Relaxed surfaces of Er2RhB6 (Pbam)

Miller indices refer to the conventional cell with roughly a = 9.1 Å, b = 11.4 Å, c = 3.6 Å. A slab's termination, or an adsorbate's site, needn't be the most stable one. Unless it was free, the lattice is the bulk crystal's, which may come from another functional.

A (301) slab with B4Er8 beyond the crystal's formula (B112Er44Rh18), relaxed in r2SCAN:
174
Lattice="11.4324 0 0 0 14.1778 0 0 0 27.6906" pbc="T T F"
Er 4.114 8.872 7.648
Er 4.793 3.806 8.224
Er 6.852 12.842 8.281
Er 7.242 7.936 8.362
B 7.849 10.462 8.418
B 6.16 10.297 8.463
Er 1.461 2.98 8.685
B 1.006 5.567 8.728
B 2.642 5.235 8.901
B 0.405 0.582 8.972
B 2 0.447 9.112
Rh 2.065 7.441 9.136
B 2.384 9.789 9.145
B 10.636 10.06 9.074
B 9.04 9.518 9.202
Er 0.947 12.152 9.171
Er 10.516 7.316 9.343
Er 9.867 2.281 9.386
B 11.02 4.744 9.355
B 9.317 4.886 9.513
Rh 9.393 11.801 9.455
B 8.77 14.126 9.503
B 0.734 9.443 9.582
B 10.477 13.917 9.635
B 5.421 9.027 9.837
Er 4.25 11.466 9.803
B 4.839 13.962 9.791
B 3.122 13.729 9.953
Rh 3.645 1.8 10.107
B 6.479 4.267 10.063
B 3.637 8.929 10.077
B 3.285 4.098 10.182
Er 4.725 6.44 10.31
Er 6.696 1.571 10.447
B 8.142 3.926 10.371
Rh 7.81 6.16 10.524
B 8.404 8.408 10.566
B 7.825 13.229 10.615
B 4.954 3.706 10.735
B 6.065 13.114 10.74
Er 7.172 10.728 10.79
B 6.648 8.193 10.88
B 0.924 8.269 10.944
B 0.347 3.291 11.09
B 10.657 12.788 11.147
B 2.092 3.189 11.213
Er 1.438 5.693 11.171
B 2.715 8.02 11.249
Rh 2.062 10.289 11.339
B 2.441 12.601 11.376
Er 0.975 0.735 11.488
Rh 9.414 0.47 11.686
B 8.756 2.769 11.728
B 9.323 7.546 11.747
Er 10.446 10.058 11.66
B 9.006 12.361 11.656
Er 10 5.048 11.914
B 11.09 7.418 11.921
B 0.773 12.202 11.877
B 10.509 2.504 12.021
B 4.783 2.543 12.091
Er 4.263 0.021 12.278
B 6.476 7.078 12.281
B 5.362 11.825 12.262
B 3.015 2.29 12.399
B 3.62 11.701 12.4
Rh 3.644 4.565 12.493
B 3.294 6.907 12.569
Er 4.739 9.22 12.574
Er 6.714 4.362 12.745
B 8.142 6.672 12.807
B 7.828 1.867 12.893
Rh 7.742 8.959 12.89
B 4.968 6.461 13.038
B 8.41 11.273 12.978
B 6.065 1.735 13.053
Er 7.164 13.545 13.077
B 0.916 11.045 13.26
B 6.62 11.007 13.282
B 10.676 1.388 13.465
B 0.342 6.139 13.456
Er 1.452 8.502 13.457
B 2.113 6.013 13.606
B 2.689 10.784 13.555
B 2.424 1.188 13.745
Rh 2.031 13.071 13.673
Er 0.976 3.498 13.755
B 9.009 0.978 13.945
Er 10.457 12.846 13.936
Rh 9.401 3.272 14.017
B 8.744 5.56 14.135
B 9.319 10.331 14.085
B 0.757 0.778 14.226
Er 9.98 7.842 14.234
B 11.091 10.204 14.234
B 4.813 5.337 14.409
B 10.516 5.299 14.431
B 5.367 0.431 14.638
Er 4.268 2.799 14.613
B 3.023 5.071 14.712
B 6.465 9.883 14.652
B 3.604 0.299 14.798
Rh 3.69 7.384 14.8
B 3.291 9.672 14.883
Er 4.718 11.982 14.945
Er 6.693 7.124 15.117
B 8.138 9.437 15.122
Rh 7.788 11.779 15.198
B 7.813 4.642 15.291
B 8.417 14.054 15.292
Er 7.17 2.145 15.412
B 6.07 4.519 15.429
B 4.956 9.266 15.41
B 6.649 13.801 15.6
B 0.923 13.839 15.669
B 10.659 4.142 15.814
B 0.343 8.926 15.77
Er 1.432 11.296 15.777
B 2.11 8.798 15.944
Rh 2.018 1.696 16.004
B 2.427 3.983 16.034
Er 0.987 6.285 16.031
B 2.676 13.575 15.962
Er 10.458 1.431 16.203
B 8.992 3.743 16.314
Rh 9.37 6.055 16.352
B 8.717 8.324 16.441
B 0.776 3.556 16.544
Er 9.994 10.651 16.52
B 9.34 13.155 16.478
B 11.086 13.053 16.601
B 10.509 8.075 16.747
B 4.785 8.151 16.81
Er 4.26 5.616 16.901
B 5.367 3.23 16.95
B 6.479 12.638 16.955
B 3.607 3.115 17.075
B 3.028 7.936 17.124
Er 4.737 0.595 17.243
Rh 3.622 10.184 17.167
B 3.29 12.418 17.319
Er 6.707 9.904 17.38
B 8.147 12.246 17.508
Rh 7.787 0.366 17.584
B 7.795 7.415 17.614
B 4.953 12.077 17.628
B 8.311 2.615 17.738
B 6.594 2.382 17.899
Er 7.182 4.878 17.887
B 6.011 7.317 17.853
B 0.955 2.427 18.056
B 10.698 6.901 18.108
B 2.662 2.218 18.187
Rh 2.04 4.543 18.236
B 2.116 11.458 18.177
Er 0.917 9.028 18.348
B 0.412 11.6 18.336
Er 1.566 14.063 18.305
Er 10.486 4.192 18.52
B 9.048 6.555 18.545
B 2.392 6.826 18.488
B 9.433 1.719 18.579
B 0.797 6.284 18.616
Rh 9.367 8.903 18.555
B 11.027 1.584 18.719
B 8.79 11.109 18.79
B 10.426 10.777 18.963
Er 9.972 13.364 19.005
B 5.273 6.047 19.227
B 3.583 5.882 19.272
Er 4.191 8.408 19.329
Er 4.581 3.502 19.41
Er 6.639 12.537 19.467
Er 7.319 7.472 20.043

A (301) slab with B4Er6 beyond the crystal's formula (B112Er42Rh18), relaxed in r2SCAN:
172
Lattice="11.4324 0 0 0 14.1778 0 0 0 27.6906" pbc="T T F"
Er 4.109 8.954 7.642
Er 6.849 12.846 8.295
Er 7.259 7.967 8.357
B 7.846 10.483 8.426
B 6.155 10.32 8.464
Er 1.511 2.983 8.697
B 0.969 5.57 8.712
B 0.411 0.602 8.982
B 2.572 5.315 9.009
B 2.006 0.441 9.132
Rh 2.074 7.428 9.146
B 10.629 10.072 9.082
B 9.034 9.522 9.195
B 2.373 9.789 9.153
Er 0.941 12.161 9.184
B 10.98 4.759 9.289
Er 10.507 7.336 9.336
Er 9.879 2.279 9.377
B 9.291 4.88 9.485
Rh 9.389 11.815 9.474
B 8.764 14.136 9.513
B 0.722 9.456 9.587
B 10.476 13.923 9.649
B 5.416 9.027 9.839
Er 4.247 11.458 9.823
B 4.829 13.97 9.82
B 3.113 13.699 9.968
B 3.311 4.114 10.138
B 3.637 8.928 10.071
Rh 3.621 1.728 10.17
B 6.522 4.329 10.192
Er 4.715 6.394 10.244
Er 6.682 1.571 10.44
B 8.142 3.897 10.354
Rh 7.76 6.137 10.527
B 8.402 8.396 10.558
B 7.822 13.234 10.63
B 4.974 3.711 10.67
Er 7.176 10.723 10.799
B 6.06 13.102 10.76
B 6.641 8.193 10.874
B 0.918 8.271 10.934
B 0.356 3.275 11.108
B 2.109 3.193 11.193
Er 1.41 5.679 11.19
B 2.718 8.01 11.231
B 10.658 12.793 11.158
Rh 2.064 10.287 11.349
B 2.437 12.588 11.385
Er 0.983 0.736 11.492
Rh 9.414 0.468 11.692
B 8.761 2.753 11.724
B 9.323 7.552 11.744
Er 10.442 10.06 11.668
B 9.005 12.373 11.675
Er 9.984 5.045 11.898
B 11.088 7.419 11.919
B 0.771 12.201 11.89
B 10.515 2.497 12.02
B 4.804 2.559 12.062
Er 4.258 0.022 12.292
B 6.466 7.087 12.28
B 5.367 11.833 12.261
B 3.03 2.314 12.391
B 3.62 11.696 12.411
Rh 3.667 4.58 12.45
B 3.287 6.892 12.551
Er 4.741 9.2 12.571
Er 6.712 4.361 12.808
B 8.142 6.676 12.794
B 7.83 1.863 12.891
Rh 7.735 8.956 12.901
B 6.072 1.74 13.048
B 4.97 6.469 13.037
B 8.404 11.284 13.01
Er 7.159 13.545 13.089
B 0.918 11.045 13.268
B 6.62 11.002 13.285
B 10.674 1.385 13.466
B 0.336 6.143 13.451
Er 1.456 8.501 13.454
B 2.109 6.022 13.601
B 2.695 10.781 13.566
Rh 2.032 13.074 13.679
B 2.426 1.207 13.752
Er 0.976 3.496 13.752
B 9.006 0.959 13.939
Er 10.457 12.848 13.939
Rh 9.4 3.27 14.011
B 8.738 5.562 14.124
B 9.323 10.322 14.09
B 0.758 0.782 14.225
Er 9.977 7.843 14.237
B 11.097 10.201 14.239
B 4.813 5.341 14.406
B 10.514 5.299 14.423
B 5.361 0.426 14.643
Er 4.273 2.799 14.602
B 3.028 5.06 14.681
B 6.462 9.875 14.653
B 3.602 0.303 14.8
Rh 3.697 7.388 14.79
B 3.291 9.668 14.896
Er 4.72 11.983 14.883
Er 6.691 7.144 15.12
B 8.145 9.452 15.14
Rh 7.765 11.764 15.24
B 7.812 4.648 15.28
B 8.403 14.03 15.3
Er 7.175 2.144 15.399
B 6.065 4.511 15.429
B 4.966 9.257 15.41
B 6.628 13.785 15.628
B 0.917 13.846 15.671
B 10.662 4.143 15.8
B 0.345 8.925 15.771
Er 1.448 11.299 15.792
B 2.11 8.792 15.947
Rh 2.019 1.698 15.998
B 2.427 3.971 16.015
Er 0.991 6.284 16.023
B 2.672 13.591 15.966
Er 10.45 1.43 16.199
B 8.996 3.756 16.305
Rh 9.368 6.057 16.341
B 0.774 3.551 16.532
B 8.715 8.334 16.46
Er 10.022 10.665 16.5
B 9.323 13.151 16.498
B 11.076 13.069 16.582
B 10.514 8.073 16.756
B 4.791 8.151 16.817
B 5.372 3.242 16.93
Er 4.256 5.62 16.891
B 6.459 12.633 17.021
B 3.61 3.109 17.061
B 3.031 7.948 17.133
Rh 3.673 10.207 17.163
Er 4.75 0.595 17.251
B 3.29 12.447 17.336
Er 6.717 9.95 17.447
Rh 7.811 0.438 17.52
B 4.91 12.015 17.499
B 7.795 7.416 17.619
B 8.121 12.23 17.553
B 8.32 2.645 17.723
B 6.603 2.374 17.871
Er 7.185 4.886 17.867
B 6.016 7.317 17.851
B 0.956 2.421 18.042
B 10.71 6.888 18.104
B 2.668 2.208 18.178
Rh 2.044 4.528 18.217
B 2.141 11.464 18.205
Er 1.553 14.064 18.313
Er 0.926 9.008 18.354
B 0.452 11.585 18.401
Er 10.491 4.183 18.507
B 9.059 6.555 18.537
B 2.399 6.822 18.496
Rh 9.358 8.916 18.545
B 9.427 1.725 18.559
B 0.804 6.272 18.608
B 11.022 1.564 18.709
B 8.86 11.029 18.682
B 10.463 10.774 18.978
Er 9.922 13.361 18.993
B 5.277 6.024 19.226
B 3.586 5.861 19.265
Er 4.174 8.377 19.334
Er 4.583 3.498 19.396
Er 7.324 7.389 20.048

A (301) slab with Er8Rh4 beyond the crystal's formula (B108Er44Rh22), relaxed in r2SCAN:
174
Lattice="11.4324 0 0 0 14.1778 0 0 0 27.6906" pbc="T T F"
Er 1.754 11.413 7.699
Rh 1.461 3.356 8.072
Er 10.379 2.133 8.191
Er 0.85 6.342 8.162
Rh 9.737 7.771 8.398
Er 9.95 10.746 8.385
Er 4.243 5.902 8.683
B 4.716 8.454 8.749
B 5.276 3.508 8.939
B 3.083 8.145 8.948
B 3.65 3.388 9.039
Er 4.769 0.862 9.136
B 3.328 12.688 9.127
B 6.505 12.959 9.089
Rh 3.666 10.349 9.152
Er 6.649 10.224 9.315
B 8.032 12.429 9.338
Er 7.294 5.21 9.354
B 6.122 7.649 9.413
Rh 7.644 0.535 9.508
B 8.346 2.887 9.52
B 7.872 7.805 9.468
B 6.634 2.683 9.614
B 4.961 12.329 9.578
Er 1.483 0.178 9.711
B 0.894 2.718 9.872
B 0.38 11.815 9.895
B 2.639 2.477 10.041
B 10.685 7.185 10.111
B 2.109 11.833 10.117
B 2.432 7.033 10.19
Rh 2.117 4.732 10.279
Er 0.999 9.287 10.33
Er 10.435 4.529 10.498
B 9.011 6.879 10.456
B 9.314 1.968 10.567
B 8.765 11.371 10.564
Er 9.971 13.644 10.595
B 11.082 1.818 10.714
Rh 9.367 9.136 10.67
B 0.774 6.608 10.758
B 10.535 11.119 10.896
B 4.81 11.181 10.964
B 6.469 1.561 11.124
B 5.387 6.231 11.072
B 3.638 6.127 11.239
Er 4.279 8.616 11.199
B 3.267 1.324 11.339
B 3.038 10.919 11.282
Rh 3.642 13.194 11.327
Er 4.729 3.66 11.456
B 8.15 1.119 11.628
Rh 7.723 3.396 11.695
B 8.391 5.685 11.726
Er 6.699 12.974 11.651
B 7.839 10.486 11.766
B 4.935 0.943 11.868
Er 7.155 7.978 11.9
B 6.079 10.357 11.915
B 6.639 5.43 12.017
B 0.92 5.483 12.123
B 0.336 0.568 12.17
Er 1.459 2.934 12.304
B 10.683 10.017 12.339
B 2.088 0.431 12.357
B 2.714 5.238 12.435
Rh 2.069 7.501 12.536
B 2.43 9.824 12.602
Er 0.982 12.132 12.568
Er 10.443 7.292 12.804
B 9.01 9.614 12.843
Rh 9.405 11.908 12.844
B 8.748 0.021 12.918
B 9.321 4.79 12.896
Er 9.981 2.282 13.037
B 11.095 4.647 13.086
B 0.755 9.392 13.095
B 10.52 13.924 13.193
B 4.79 13.968 13.248
B 6.471 4.318 13.464
B 5.376 9.049 13.484
Er 4.268 11.422 13.465
B 3.02 13.702 13.533
B 3.604 8.933 13.636
Rh 3.681 1.818 13.657
B 3.293 4.121 13.754
Er 4.745 6.429 13.782
Er 6.687 1.591 13.909
B 8.14 3.899 13.936
Rh 7.752 6.202 14.034
B 7.829 13.265 14.054
B 4.961 3.702 14.227
B 8.412 8.495 14.158
Er 7.164 10.775 14.225
B 6.056 13.149 14.207
B 6.642 8.229 14.442
B 0.912 8.274 14.498
B 0.337 3.373 14.605
B 10.678 12.806 14.596
Er 1.451 5.738 14.654
B 2.111 3.23 14.795
B 2.684 7.998 14.772
Rh 2.027 10.29 14.847
B 2.423 12.583 14.847
Er 0.99 0.728 14.886
Er 10.45 10.066 15.122
B 9.003 12.373 15.089
Rh 9.363 0.519 15.155
B 8.718 2.781 15.256
B 9.345 7.589 15.334
Er 9.973 5.085 15.387
B 0.75 12.181 15.351
B 11.097 7.452 15.52
B 10.512 2.537 15.567
B 4.794 2.59 15.673
Er 4.278 0.042 15.791
B 6.497 7.077 15.823
B 5.354 11.841 15.776
B 3.593 11.712 15.925
B 3.042 2.335 15.964
Rh 3.709 4.624 15.995
Er 4.733 9.223 16.04
B 3.282 6.901 16.063
Er 6.703 4.36 16.235
B 8.166 6.696 16.351
Rh 7.79 9.003 16.364
B 8.395 11.278 16.409
B 7.795 1.893 16.452
Er 7.154 13.582 16.491
B 6.046 1.789 16.619
B 4.964 6.458 16.566
B 6.623 11.017 16.727
B 0.898 11.079 16.795
B 10.658 1.412 16.933
B 0.35 6.202 16.976
Rh 2.065 13.062 17.021
B 2.118 6.052 17.123
Er 1.461 8.554 17.096
B 2.667 10.827 17.126
B 2.422 1.14 17.235
Er 0.997 3.49 17.193
Rh 9.315 3.287 17.412
Er 10.433 12.91 17.36
B 9.001 0.987 17.501
B 0.748 0.835 17.58
B 8.793 5.543 17.649
B 9.323 10.365 17.574
B 10.539 5.302 17.819
B 11.052 10.383 17.796
Er 9.949 7.842 17.979
B 4.799 5.337 18.077
B 6.471 9.868 18.113
B 3.56 0.214 18.222
B 3.087 5.133 18.171
Rh 3.788 7.485 18.183
B 5.311 0.37 18.278
Er 4.139 2.809 18.337
B 3.401 9.769 18.353
Er 4.783 11.974 18.376
Rh 7.767 11.848 18.538
Er 6.663 7.157 18.554
B 4.927 9.238 18.601
B 8.104 9.51 18.564
B 7.782 4.632 18.651
B 8.349 14.053 18.743
B 6.156 4.512 18.751
B 6.716 13.743 18.942
Er 7.189 2.118 19.008
Rh 1.695 0.249 19.293
Er 1.482 11.452 19.306
Er 10.583 1.678 19.528
Er 1.054 5.887 19.5
Rh 9.971 4.664 19.619
Er 9.678 10.784 19.991

A (301) slab with B6Er4 beyond the crystal's formula (B114Er40Rh18), relaxed in r2SCAN:
172
Lattice="11.4324 0 0 0 14.1778 0 0 0 26.5271" pbc="T T F"
Er 4.173 3.194 7.595
B 5.274 0.827 7.831
B 6.45 10.202 7.919
B 3.676 0.665 7.992
Er 4.821 12.371 8.089
Er 7.273 2.413 8.217
Er 6.762 7.474 8.206
B 7.956 9.774 8.319
B 8.313 0.079 8.433
B 7.845 4.963 8.42
Rh 7.618 11.984 8.411
B 6.174 4.775 8.452
B 6.614 14.131 8.536
B 5.081 9.581 8.598
Er 1.497 11.545 8.702
B 0.977 14.118 8.78
B 2.652 13.815 8.862
B 0.416 9.164 8.974
Rh 2.087 1.837 9.068
B 2.376 4.207 9.111
B 10.632 4.49 9.058
B 1.99 8.995 9.131
B 9.04 4.013 9.229
Er 0.922 6.559 9.161
Er 10.472 1.68 9.275
Rh 9.391 6.275 9.424
B 8.772 8.614 9.376
Er 9.968 10.891 9.431
B 9.364 13.406 9.392
B 0.736 3.847 9.55
B 11.126 13.271 9.541
B 10.496 8.335 9.662
B 4.797 8.383 9.73
Er 4.221 5.881 9.76
B 5.42 3.53 9.864
B 3.044 8.119 10.038
B 6.467 12.999 10.034
B 3.633 3.37 10.071
Rh 3.65 10.382 10.088
B 3.289 12.702 10.212
Er 4.739 0.915 10.348
B 8.166 12.552 10.473
Rh 7.703 0.631 10.606
B 8.399 2.893 10.576
B 7.834 7.701 10.579
Er 6.714 10.229 10.561
B 6.057 7.569 10.745
Er 7.171 5.209 10.77
B 4.94 12.336 10.752
B 0.913 2.69 10.924
B 6.646 2.682 10.876
B 0.352 11.979 11.045
Er 1.483 0.161 11.182
B 2.71 2.47 11.249
B 10.656 7.233 11.153
B 2.103 11.819 11.231
Rh 2.051 4.711 11.331
B 2.429 7.039 11.382
Er 0.971 9.363 11.496
B 9.005 6.835 11.644
B 9.323 2.014 11.747
Er 10.441 4.499 11.66
Rh 9.398 9.121 11.654
B 8.767 11.411 11.77
B 11.087 1.868 11.922
B 0.756 6.63 11.884
Er 9.989 13.691 11.878
B 10.529 11.146 12.036
B 4.786 11.181 12.111
B 5.364 6.29 12.228
B 6.472 1.568 12.324
Er 4.25 8.644 12.266
B 3.613 6.136 12.39
B 3.015 10.906 12.392
Rh 3.681 13.195 12.509
B 3.299 1.362 12.607
Er 4.741 3.668 12.574
B 8.145 1.136 12.804
Er 6.705 12.99 12.767
Rh 7.754 3.439 12.879
B 7.836 10.49 12.911
B 8.406 5.732 12.99
B 4.963 0.932 13.087
Er 7.16 7.997 13.065
B 6.047 10.357 13.092
B 0.907 5.486 13.263
B 6.623 5.461 13.264
B 0.331 0.59 13.435
B 10.679 10.014 13.44
Er 1.443 2.95 13.462
B 2.69 5.214 13.537
B 2.12 0.457 13.616
Rh 2.038 7.508 13.648
B 2.429 9.81 13.723
Er 0.988 12.134 13.761
B 9.015 9.584 13.921
Er 10.458 7.279 13.953
Rh 9.397 11.93 14.018
B 8.731 0.04 14.135
B 9.329 4.81 14.137
B 0.756 9.378 14.203
Er 9.966 2.303 14.261
B 11.081 4.657 14.299
B 10.502 13.943 14.416
B 4.812 13.978 14.491
B 6.473 4.316 14.643
B 5.371 9.079 14.605
Er 4.273 11.434 14.649
B 3.607 8.933 14.78
B 3.051 13.713 14.757
Rh 3.681 1.825 14.873
B 3.289 4.112 14.883
Er 4.725 6.448 14.867
Er 6.687 1.584 15.031
B 8.145 3.908 15.145
Rh 7.767 6.235 15.196
B 8.426 8.476 15.278
Er 7.199 10.786 15.345
B 7.82 13.305 15.296
B 4.94 3.713 15.374
B 6.069 13.145 15.483
B 6.629 8.256 15.603
B 0.93 8.265 15.651
B 0.341 3.378 15.782
Er 1.455 5.738 15.757
B 10.656 12.788 15.775
B 2.118 3.246 15.948
Rh 1.987 10.315 15.921
Er 0.997 0.717 15.966
B 2.683 8.054 15.952
B 2.45 12.573 16.054
Er 10.455 10.032 16.179
B 9.005 12.422 16.315
Rh 9.366 0.565 16.439
B 8.761 2.827 16.489
B 9.349 7.577 16.456
B 0.751 12.126 16.494
B 11.136 7.417 16.663
B 10.514 2.564 16.797
Er 9.937 5.065 16.767
B 4.78 2.611 16.865
B 6.452 7.099 16.977
B 5.41 11.853 16.986
Er 4.252 0.056 17.097
Rh 3.675 4.672 17.103
B 3.647 11.719 17.135
B 3.055 2.333 17.151
B 3.324 6.934 17.298
Er 4.756 9.266 17.252
B 7.706 1.951 17.397
Er 6.638 4.387 17.366
B 8.093 6.74 17.416
B 4.916 6.457 17.469
Rh 7.803 9.11 17.459
B 6.132 1.783 17.553
B 6.694 11.006 17.747
B 8.368 11.309 17.665
Er 7.214 13.579 17.825
B 10.797 1.365 17.929
B 0.898 10.994 17.991
B 2.129 5.983 18.107
B 0.458 6.171 18.075
B 2.597 10.867 18.094
Rh 1.902 13.141 18.116
B 2.24 1.173 18.209
Er 1.046 3.472 18.321
Er 1.557 8.534 18.31
Er 10.537 12.754 18.438
B 9.393 10.282 18.535
B 0.734 0.745 18.608
B 10.99 10.12 18.696
Er 9.89 7.753 18.932

A (301) slab with B8Er4 beyond the crystal's formula (B116Er40Rh18), relaxed in r2SCAN:
174
Lattice="11.4324 0 0 0 14.1778 0 0 0 26.5271" pbc="T T F"
Er 4.171 3.186 7.589
B 5.282 0.831 7.836
B 6.477 10.195 7.921
B 3.683 0.664 7.996
Er 4.843 12.394 8.098
Er 7.273 2.411 8.223
Er 6.797 7.437 8.197
B 7.986 9.765 8.294
B 8.326 0.081 8.415
B 6.161 4.787 8.45
B 7.837 4.968 8.421
B 5.015 9.611 8.445
Rh 7.612 11.945 8.432
B 3.51 9.006 8.518
B 6.627 14.129 8.542
Er 1.553 11.479 8.681
B 0.994 14.081 8.772
B 1.936 8.876 8.853
B 0.366 9.065 8.942
B 2.676 13.798 8.87
Rh 2.091 1.821 9.057
B 2.368 4.197 9.103
B 10.614 4.457 9.05
B 9.023 4.012 9.248
Er 0.859 6.47 9.157
Er 10.474 1.656 9.252
Rh 9.366 6.268 9.417
B 8.767 8.601 9.364
Er 9.988 10.866 9.407
B 9.362 13.384 9.379
B 0.725 3.818 9.527
B 11.144 13.237 9.523
B 10.481 8.316 9.69
Er 4.21 5.89 9.763
B 4.776 8.471 9.799
B 5.41 3.536 9.867
B 6.473 13.005 10.04
B 3.625 3.371 10.069
B 3.008 8.191 10.088
B 3.294 12.718 10.229
Rh 3.711 10.448 10.253
Er 4.739 0.917 10.355
Er 6.681 10.202 10.537
B 8.174 12.545 10.477
Rh 7.709 0.624 10.597
B 8.391 2.896 10.585
B 7.817 7.704 10.576
B 6.035 7.571 10.731
Er 7.153 5.206 10.775
B 4.957 12.362 10.791
B 0.908 2.68 10.909
B 6.638 2.677 10.877
B 0.363 11.957 11.015
Er 1.487 0.156 11.172
B 2.708 2.465 11.244
B 10.645 7.231 11.155
B 2.112 11.827 11.239
Rh 2.041 4.7 11.315
B 2.41 7.035 11.363
Er 0.983 9.342 11.453
B 8.983 6.832 11.643
B 9.322 1.999 11.728
Er 10.428 4.494 11.655
Rh 9.372 9.115 11.666
B 8.762 11.405 11.765
B 11.087 1.86 11.898
B 0.742 6.634 11.88
Er 10.001 13.674 11.855
B 10.533 11.124 12.021
B 5.347 6.288 12.23
B 4.809 11.203 12.158
B 6.471 1.566 12.33
Er 4.258 8.644 12.318
B 3.601 6.138 12.381
B 3.03 10.924 12.416
Rh 3.688 13.222 12.536
B 3.293 1.365 12.608
Er 4.734 3.669 12.58
B 8.142 1.13 12.795
Er 6.719 12.991 12.775
Rh 7.747 3.427 12.874
B 7.832 10.488 12.914
B 8.393 5.726 12.995
B 4.967 0.94 13.103
Er 7.152 7.998 13.071
B 6.057 10.368 13.109
B 0.897 5.486 13.26
B 6.614 5.46 13.268
B 0.341 0.579 13.418
B 10.683 10.006 13.424
Er 1.435 2.949 13.456
B 2.677 5.221 13.533
B 2.116 0.458 13.613
Rh 2.031 7.52 13.653
B 2.426 9.817 13.732
Er 1.003 12.133 13.752
Er 10.45 7.277 13.947
B 9.01 9.582 13.919
Rh 9.405 11.902 13.991
B 8.746 0.023 14.111
B 9.317 4.808 14.146
Er 9.974 2.302 14.209
B 0.754 9.381 14.197
B 11.063 4.659 14.297
B 10.525 13.922 14.369
B 4.817 14 14.506
B 6.459 4.313 14.647
B 5.371 9.086 14.629
Er 4.284 11.45 14.672
B 3.606 8.948 14.799
B 3.046 13.719 14.762
Rh 3.656 1.831 14.861
B 3.267 4.115 14.884
Er 4.712 6.452 14.872
Er 6.699 1.604 15.074
B 8.126 3.911 15.164
Rh 7.757 6.247 15.212
B 8.424 8.482 15.283
B 7.828 13.297 15.288
B 4.929 3.716 15.372
Er 7.204 10.79 15.355
B 6.079 13.168 15.512
B 0.922 8.27 15.65
B 6.625 8.267 15.618
B 10.674 12.762 15.736
B 0.318 3.376 15.796
Er 1.437 5.741 15.752
B 2.675 8.05 15.942
Rh 1.993 10.323 15.93
Er 0.965 0.745 15.991
B 2.101 3.242 15.951
B 2.458 12.58 16.05
Er 10.455 10.03 16.172
Rh 9.427 0.499 16.274
B 9.01 12.407 16.298
B 8.725 2.755 16.44
B 9.341 7.576 16.458
B 0.757 12.119 16.487
B 10.492 2.476 16.728
B 11.126 7.411 16.66
B 4.764 2.63 16.837
Er 9.927 5.057 16.764
B 6.441 7.128 17
B 5.428 11.888 17.005
Er 4.272 0.08 17.12
Rh 3.65 4.679 17.11
B 3.646 11.74 17.148
B 3.051 2.346 17.163
B 3.306 6.935 17.279
Er 4.757 9.291 17.275
Er 6.575 4.477 17.371
B 8.084 6.75 17.425
B 4.897 6.489 17.477
Rh 7.807 9.125 17.47
B 6.082 1.882 17.586
B 7.652 2.071 17.675
B 8.392 11.326 17.657
B 6.71 11.043 17.755
Er 7.269 13.646 17.846
B 9.226 1.94 18.009
B 0.91 10.996 17.985
B 10.731 1.336 18.082
B 2.121 5.979 18.107
B 0.445 6.16 18.077
B 2.61 10.866 18.112
Rh 1.896 13.179 18.095
B 2.269 1.182 18.233
Er 1.081 3.51 18.33
Er 1.557 8.535 18.304
Er 10.559 12.73 18.429
B 9.399 10.282 18.531
B 0.76 0.752 18.606
B 10.998 10.116 18.691
Er 9.887 7.761 18.938
